Relaxed crystal structures

Cu7Au5 (C2/m), relaxed in r2SCAN:
{"group": "C2/m", "cell": {"a": 11.559, "b": 3.759, "c": 8.68, "beta": 116.02}, "sites": [["Cu", "2a", 0, 0, 0], ["Cu", "4i", 0.0734, 0, 0.7437], ["Cu", "4i", 0.1676, 0, 0.4991], ["Cu", "4i", 0.415, 0, 0.7393], ["Au", "2d", 0, 0.5, 0.5], ["Au", "4i", 0.2442, 0, 0.2582], ["Au", "4i", 0.3483, 0, 0.0137]]}

Cu7Au5 (P4/mmm), relaxed in r2SCAN:
{"group": "P4/mmm", "cell": {"a": 3.945, "c": 10.853}, "sites": [["Au", "1a", 0, 0, 0], ["Cu", "1c", 0.5, 0.5, 0], ["Cu", "4i", 0, 0.5, 0.1581], ["Au", "2g", 0, 0, 0.3296], ["Au", "2h", 0.5, 0.5, 0.3288], ["Cu", "2e", 0, 0.5, 0.5]]}

CuAgAu2 (P4/mmm), relaxed in LDA:
{"group": "P4/mmm", "cell": {"a": 2.815, "c": 7.572}, "sites": [["Cu", "1a", 0, 0, 0], ["Ag", "1b", 0, 0, 0.5], ["Au", "2h", 0.5, 0.5, 0.2281]]}

Cu5Au7 (C2/m), relaxed in r2SCAN:
{"group": "C2/m", "cell": {"a": 13.93, "b": 2.842, "c": 10.948, "beta": 123.12}, "sites": [["Cu", "2a", 0, 0, 0], ["Cu", "4i", 0.1694, 0, 0.4957], ["Cu", "4i", 0.2834, 0, 0.2816], ["Au", "2d", 0, 0.5, 0.5], ["Au", "4i", 0.0725, 0, 0.7621], ["Au", "4i", 0.3268, 0, 0.9667], ["Au", "4i", 0.3851, 0, 0.7431]]}

Cu5Au7 (P4/mmm), relaxed in r2SCAN:
{"group": "P4/mmm", "cell": {"a": 2.862, "c": 22.04}, "sites": [["Cu", "1a", 0, 0, 0], ["Au", "2h", 0.5, 0.5, 0.0805], ["Cu", "2g", 0, 0, 0.1611], ["Au", "2h", 0.5, 0.5, 0.2407], ["Au", "2g", 0, 0, 0.3397], ["Cu", "2h", 0.5, 0.5, 0.4194], ["Au", "1b", 0, 0, 0.5]]}

Cu4Au3Al (P4/mmm), relaxed in r2SCAN:
{"group": "P4/mmm", "cell": {"a": 3.923, "c": 7.355}, "sites": [["Al", "1a", 0, 0, 0], ["Au", "1c", 0.5, 0.5, 0], ["Cu", "4i", 0, 0.5, 0.2445], ["Au", "1b", 0, 0, 0.5], ["Au", "1d", 0.5, 0.5, 0.5]]}

Cu4Au3Zn (P4/mmm), relaxed in r2SCAN:
{"group": "P4/mmm", "cell": {"a": 3.937, "c": 7.267}, "sites": [["Zn", "1a", 0, 0, 0], ["Au", "1c", 0.5, 0.5, 0], ["Cu", "4i", 0, 0.5, 0.2438], ["Au", "1b", 0, 0, 0.5], ["Au", "1d", 0.5, 0.5, 0.5]]}

LiCu4Au3 (P4/mmm), relaxed in r2SCAN:
{"group": "P4/mmm", "cell": {"a": 3.924, "c": 7.258}, "sites": [["Li", "1a", 0, 0, 0], ["Au", "1c", 0.5, 0.5, 0], ["Cu", "4i", 0, 0.5, 0.2437], ["Au", "1b", 0, 0, 0.5], ["Au", "1d", 0.5, 0.5, 0.5]]}

CuAuSn (P63/mmc), relaxed in r2SCAN:
{"group": "P6_3/mmc", "cell": {"a": 4.724, "c": 5.565}, "sites": [["Au", "2a", 0, 0, 0], ["Sn", "2c", "1/3", "2/3", 0.25], ["Cu", "2d", "1/3", "2/3", 0.75]]}
